Relaxed structures from a DFT study of the reaction BCl3 → BCl2* + Cl* (dissociative adsorption) on bare Cu(111)

They can include metastable forms and reference structures, such as a clean host or a free molecule. Learned potentials proposed many of the starting structures, and made any amorphous part.

A slab (BCl3Cu64), relaxed in r2SCAN+rVV10 with the first 32 atoms held:
68
Lattice="10.07 0 0 -5.035 8.7209 0 0 0 22.5" pbc="T T F"
Cu 0 1.454 6
Cu 2.518 1.454 6
Cu 5.035 1.454 6
Cu 7.553 1.454 6
Cu -1.259 3.634 6
Cu 1.259 3.634 6
Cu 3.776 3.634 6
Cu 6.294 3.634 6
Cu -2.517 5.814 6
Cu 0 5.814 6
Cu 2.517 5.814 6
Cu 5.035 5.814 6
Cu -3.776 7.994 6
Cu -1.259 7.994 6
Cu 1.259 7.994 6
Cu 3.776 7.994 6
Cu 1.259 0.727 8.056
Cu 3.776 0.727 8.056
Cu 6.294 0.727 8.056
Cu 8.811 0.727 8.056
Cu 0 2.907 8.056
Cu 2.517 2.907 8.056
Cu 5.035 2.907 8.056
Cu 7.552 2.907 8.056
Cu -1.259 5.087 8.056
Cu 1.259 5.087 8.056
Cu 3.776 5.087 8.056
Cu 6.294 5.087 8.056
Cu -2.518 7.267 8.056
Cu 0 7.267 8.056
Cu 2.518 7.267 8.056
Cu 5.035 7.267 8.056
Cu 2.513 0.005 10.094
Cu 5.028 0.018 10.113
Cu 7.546 0.017 10.111
Cu 10.061 0.005 10.094
Cu 1.252 2.188 10.084
Cu 3.781 2.177 10.113
Cu 8.793 2.177 10.111
Cu -0.007 4.365 10.083
Cu 2.509 4.365 10.084
Cu 5.04 4.358 10.113
Cu 7.534 4.358 10.113
Cu -1.262 6.543 10.083
Cu 1.252 6.544 10.083
Cu 3.766 6.542 10.084
Cu 6.287 6.542 10.094
Cu 6.287 2.184 10.154
Cu 0.007 1.456 12.112
Cu 2.493 1.457 12.112
Cu 1.25 3.64 12.126
Cu -1.228 3.66 12.101
Cu 3.728 3.662 12.101
Cu -2.519 5.833 12.112
Cu -0.007 5.818 12.125
Cu 2.508 5.818 12.126
Cu 5.02 5.833 12.112
Cu -3.785 7.999 12.13
Cu -1.276 7.986 12.111
Cu 1.251 7.954 12.101
Cu 3.777 7.987 12.112
Cu 5.033 1.463 12.228
Cu 7.539 1.461 12.226
Cu 6.285 3.631 12.227
B 6.286 2.182 14.031
Cl 4.758 1.305 14.661
Cl 7.808 1.301 14.662
Cl 6.286 3.942 14.661

A slab (BCl3Cu64), relaxed in r2SCAN+rVV10 with the first 32 atoms held:
68
Lattice="10.07 0 0 -5.035 8.7209 0 0 0 22.5" pbc="T T F"
Cu 0 1.454 6
Cu 2.518 1.454 6
Cu 5.035 1.454 6
Cu 7.553 1.454 6
Cu -1.259 3.634 6
Cu 1.259 3.634 6
Cu 3.776 3.634 6
Cu 6.294 3.634 6
Cu -2.517 5.814 6
Cu 0 5.814 6
Cu 2.517 5.814 6
Cu 5.035 5.814 6
Cu -3.776 7.994 6
Cu -1.259 7.994 6
Cu 1.259 7.994 6
Cu 3.776 7.994 6
Cu 1.259 0.727 8.056
Cu 3.776 0.727 8.056
Cu 6.294 0.727 8.056
Cu 8.811 0.727 8.056
Cu 0 2.907 8.056
Cu 2.517 2.907 8.056
Cu 5.035 2.907 8.056
Cu 7.552 2.907 8.056
Cu -1.259 5.087 8.056
Cu 1.259 5.087 8.056
Cu 3.776 5.087 8.056
Cu 6.294 5.087 8.056
Cu -2.518 7.267 8.056
Cu 0 7.267 8.056
Cu 2.518 7.267 8.056
Cu 5.035 7.267 8.056
Cu 2.51 0.005 10.101
Cu 5.027 0.004 10.099
Cu 7.545 0.004 10.101
Cu 10.062 0.004 10.099
Cu 1.252 2.185 10.099
Cu 3.767 2.185 10.099
Cu 6.286 2.185 10.105
Cu 8.803 2.184 10.105
Cu -0.007 4.365 10.1
Cu 2.51 4.366 10.097
Cu 5.026 4.365 10.101
Cu 7.544 4.365 10.104
Cu -1.266 6.546 10.099
Cu 1.252 6.544 10.097
Cu 3.767 6.545 10.097
Cu 6.285 6.546 10.099
Cu -0.004 1.456 12.132
Cu 2.508 1.459 12.139
Cu 5.02 1.456 12.132
Cu 7.543 1.455 12.14
Cu -1.265 3.641 12.138
Cu 1.253 3.639 12.134
Cu 3.763 3.639 12.134
Cu 6.281 3.642 12.138
Cu -2.527 5.825 12.133
Cu -0.008 5.823 12.134
Cu 2.508 5.819 12.136
Cu 5.024 5.823 12.134
Cu -3.785 8 12.139
Cu -1.269 8 12.139
Cu 1.247 7.996 12.133
Cu 3.769 7.996 12.133
Cl 7.536 1.187 15.362
B 7.541 2.93 15.369
Cl -1.018 3.797 15.384
Cl 6.033 3.803 15.381

A slab (BCl3Cu64), relaxed in r2SCAN+rVV10 with the first 32 atoms held:
68
Lattice="10.07 0 0 -5.035 8.7209 0 0 0 22.5" pbc="T T F"
Cu 0 1.454 6
Cu 2.518 1.454 6
Cu 5.035 1.454 6
Cu 7.552 1.454 6
Cu -1.259 3.634 6
Cu 1.259 3.634 6
Cu 3.776 3.634 6
Cu 6.294 3.634 6
Cu -2.518 5.814 6
Cu 0 5.814 6
Cu 2.518 5.814 6
Cu 5.035 5.814 6
Cu -3.776 7.994 6
Cu -1.259 7.994 6
Cu 1.259 7.994 6
Cu 3.776 7.994 6
Cu 1.259 0.727 8.056
Cu 3.776 0.727 8.056
Cu 6.294 0.727 8.056
Cu 8.811 0.727 8.056
Cu 0 2.907 8.056
Cu 2.518 2.907 8.056
Cu 5.035 2.907 8.056
Cu 7.552 2.907 8.056
Cu -1.259 5.087 8.056
Cu 1.259 5.087 8.056
Cu 3.776 5.087 8.056
Cu 6.294 5.087 8.056
Cu -2.518 7.267 8.056
Cu 0 7.267 8.056
Cu 2.518 7.267 8.056
Cu 5.035 7.267 8.056
Cu 2.509 0.005 10.101
Cu 5.026 0.005 10.103
Cu 7.545 0.004 10.101
Cu 10.062 0.005 10.101
Cu 1.25 2.186 10.099
Cu 3.767 2.185 10.102
Cu 6.285 2.185 10.109
Cu 8.804 2.185 10.102
Cu -0.007 4.366 10.1
Cu 2.508 4.366 10.1
Cu 5.027 4.366 10.102
Cu 7.545 4.366 10.102
Cu -1.266 6.545 10.099
Cu 1.251 6.544 10.1
Cu 3.767 6.544 10.099
Cu 6.285 6.545 10.101
Cu -0.007 1.459 12.137
Cu 2.503 1.459 12.135
Cu 5.021 1.458 12.141
Cu 7.546 1.456 12.138
Cu -1.265 3.641 12.134
Cu 1.248 3.64 12.139
Cu 3.762 3.642 12.134
Cu 6.284 3.643 12.139
Cu -2.526 5.824 12.135
Cu -0.01 5.82 12.139
Cu 2.508 5.82 12.139
Cu 5.024 5.822 12.137
Cu -3.786 8 12.14
Cu -1.271 7.998 12.137
Cu 1.248 7.995 12.134
Cu 3.769 7.997 12.135
Cl 7.737 1.212 15.399
Cl 4.727 1.418 15.385
B 6.291 2.184 15.387
Cl 6.412 3.922 15.393

A slab (BCl3Cu64), relaxed in r2SCAN+rVV10 with the first 32 atoms held:
68
Lattice="10.07 0 0 -5.035 8.7209 0 0 0 22.5" pbc="T T F"
Cu 0 1.454 6
Cu 2.518 1.454 6
Cu 5.035 1.454 6
Cu 7.553 1.454 6
Cu -1.259 3.634 6
Cu 1.259 3.634 6
Cu 3.776 3.634 6
Cu 6.294 3.634 6
Cu -2.517 5.814 6
Cu 0 5.814 6
Cu 2.517 5.814 6
Cu 5.035 5.814 6
Cu -3.776 7.994 6
Cu -1.259 7.994 6
Cu 1.259 7.994 6
Cu 3.776 7.994 6
Cu 1.259 0.727 8.056
Cu 3.776 0.727 8.056
Cu 6.294 0.727 8.056
Cu 8.811 0.727 8.056
Cu 0 2.907 8.056
Cu 2.517 2.907 8.056
Cu 5.035 2.907 8.056
Cu 7.552 2.907 8.056
Cu -1.259 5.087 8.056
Cu 1.259 5.087 8.056
Cu 3.776 5.087 8.056
Cu 6.294 5.087 8.056
Cu -2.518 7.267 8.056
Cu 0 7.267 8.056
Cu 2.518 7.267 8.056
Cu 5.035 7.267 8.056
Cu 2.515 0.001 10.087
Cu 5.032 0.003 10.087
Cu 7.543 0.023 10.111
Cu 10.061 0.002 10.09
Cu 1.252 2.187 10.09
Cu 3.773 2.2 10.108
Cu 6.293 2.198 10.13
Cu 8.799 2.187 10.111
Cu -0.025 4.357 10.111
Cu 2.521 4.365 10.095
Cu 5.051 4.352 10.105
Cu 7.537 4.351 10.13
Cu -1.263 6.542 10.086
Cu 1.259 6.541 10.085
Cu 3.775 6.534 10.096
Cu 6.274 6.533 10.109
Cu 0.023 1.44 12.108
Cu 5.005 1.417 12.101
Cu 2.505 1.453 12.117
Cu 1.27 3.64 12.106
Cu 0.002 5.833 12.122
Cu 2.49 5.829 12.136
Cu -2.501 5.858 12.1
Cu -3.782 8.004 12.117
Cu -1.268 7.999 12.125
Cu 1.244 7.983 12.123
Cu 3.776 7.982 12.106
Cu 7.546 1.399 12.176
Cu -1.214 3.667 12.175
Cu 3.769 3.671 12.179
Cu 5.002 5.802 12.184
Cu 6.234 3.667 12.279
B 4.854 4.444 13.874
Cl 7.708 2.821 14.021
Cl 4.084 3.168 14.885
Cl 5.527 5.777 14.88

A slab (BCl3Cu64), relaxed in r2SCAN+rVV10 with the first 32 atoms held:
68
Lattice="10.07 0 0 -5.035 8.7209 0 0 0 22.5" pbc="T T F"
Cu 0 1.454 6
Cu 2.518 1.454 6
Cu 5.035 1.454 6
Cu 7.553 1.454 6
Cu -1.259 3.634 6
Cu 1.259 3.634 6
Cu 3.776 3.634 6
Cu 6.294 3.634 6
Cu -2.517 5.814 6
Cu 0 5.814 6
Cu 2.517 5.814 6
Cu 5.035 5.814 6
Cu -3.776 7.994 6
Cu -1.259 7.994 6
Cu 1.259 7.994 6
Cu 3.776 7.994 6
Cu 1.259 0.727 8.056
Cu 3.776 0.727 8.056
Cu 6.294 0.727 8.056
Cu 8.811 0.727 8.056
Cu 0 2.907 8.056
Cu 2.517 2.907 8.056
Cu 5.035 2.907 8.056
Cu 7.552 2.907 8.056
Cu -1.259 5.087 8.056
Cu 1.259 5.087 8.056
Cu 3.776 5.087 8.056
Cu 6.294 5.087 8.056
Cu -2.518 7.267 8.056
Cu 0 7.267 8.056
Cu 2.518 7.267 8.056
Cu 5.035 7.267 8.056
Cu 2.513 0.002 10.089
Cu 5.032 0.003 10.085
Cu 7.545 0.025 10.108
Cu 10.065 0.005 10.092
Cu -1.258 2.18 10.085
Cu 1.252 2.182 10.092
Cu 3.769 2.201 10.109
Cu 6.286 2.196 10.119
Cu -0.026 4.355 10.109
Cu 2.526 4.361 10.102
Cu 5.046 4.354 10.143
Cu 7.535 4.36 10.119
Cu -1.263 6.542 10.085
Cu 1.259 6.541 10.079
Cu 3.78 6.533 10.102
Cu 6.272 6.537 10.109
Cu 0.013 1.446 12.132
Cu 2.503 1.443 12.125
Cu 5.01 1.418 12.098
Cu 1.243 3.631 12.108
Cu -0.002 5.822 12.112
Cu 2.482 5.834 12.108
Cu -2.499 5.853 12.098
Cu -3.775 8.012 12.125
Cu -1.264 7.997 12.125
Cu 1.251 7.992 12.112
Cu 3.77 8.009 12.108
Cu 7.578 1.47 12.185
Cu -1.261 3.604 12.186
Cu 3.732 3.609 12.176
Cu 5.034 5.865 12.176
Cu 6.335 3.609 12.284
B 7.704 2.818 13.873
Cl 4.86 4.462 14.036
Cl 7.013 1.496 14.883
Cl -1.563 4.077 14.881

A slab (BCl3Cu64), relaxed in r2SCAN+rVV10 with the first 32 atoms held:
68
Lattice="10.07 0 0 -5.035 8.7209 0 0 0 22.5" pbc="T T F"
Cu 0 1.454 6
Cu 2.518 1.454 6
Cu 5.035 1.454 6
Cu 7.552 1.454 6
Cu -1.259 3.634 6
Cu 1.259 3.634 6
Cu 3.776 3.634 6
Cu 6.294 3.634 6
Cu -2.518 5.814 6
Cu 0 5.814 6
Cu 2.518 5.814 6
Cu 5.035 5.814 6
Cu -3.776 7.994 6
Cu -1.259 7.994 6
Cu 1.259 7.994 6
Cu 3.776 7.994 6
Cu 1.259 0.727 8.056
Cu 3.776 0.727 8.056
Cu 6.294 0.727 8.056
Cu 8.811 0.727 8.056
Cu 0 2.907 8.056
Cu 2.518 2.907 8.056
Cu 5.035 2.907 8.056
Cu 7.552 2.907 8.056
Cu -1.259 5.087 8.056
Cu 1.259 5.087 8.056
Cu 3.776 5.087 8.056
Cu 6.294 5.087 8.056
Cu -2.518 7.267 8.056
Cu 0 7.267 8.056
Cu 2.518 7.267 8.056
Cu 5.035 7.267 8.056
Cu 2.508 0.006 10.088
Cu 5.037 0.008 10.112
Cu 7.542 0.004 10.101
Cu 10.061 0.005 10.088
Cu 1.25 2.185 10.081
Cu 3.787 2.172 10.122
Cu 6.291 2.18 10.129
Cu 8.789 2.188 10.13
Cu -0.001 4.367 10.086
Cu 2.508 4.36 10.085
Cu 5.034 4.361 10.105
Cu 7.542 4.358 10.092
Cu -3.771 6.535 10.104
Cu -1.256 6.544 10.088
Cu 1.233 6.547 10.145
Cu 3.764 6.545 10.082
Cu 0.011 1.456 12.122
Cu 2.491 1.46 12.126
Cu 1.266 3.623 12.119
Cu 3.754 3.649 12.129
Cu 6.267 3.668 12.141
Cu 2.523 5.798 12.115
Cu 5.019 5.829 12.118
Cu -3.787 8.001 12.129
Cu -1.303 8.007 12.099
Cu 3.8 7.979 12.106
Cu 4.978 1.483 12.189
Cu 7.598 1.469 12.171
Cu -1.232 3.657 12.165
Cu -2.508 5.843 12.157
Cu -0.034 5.792 12.212
Cu 1.256 7.942 12.165
B -1.475 5.002 13.806
Cl 6.282 0.697 13.988
Cl 7.242 4.205 14.73
Cl -0.25 5.733 14.903
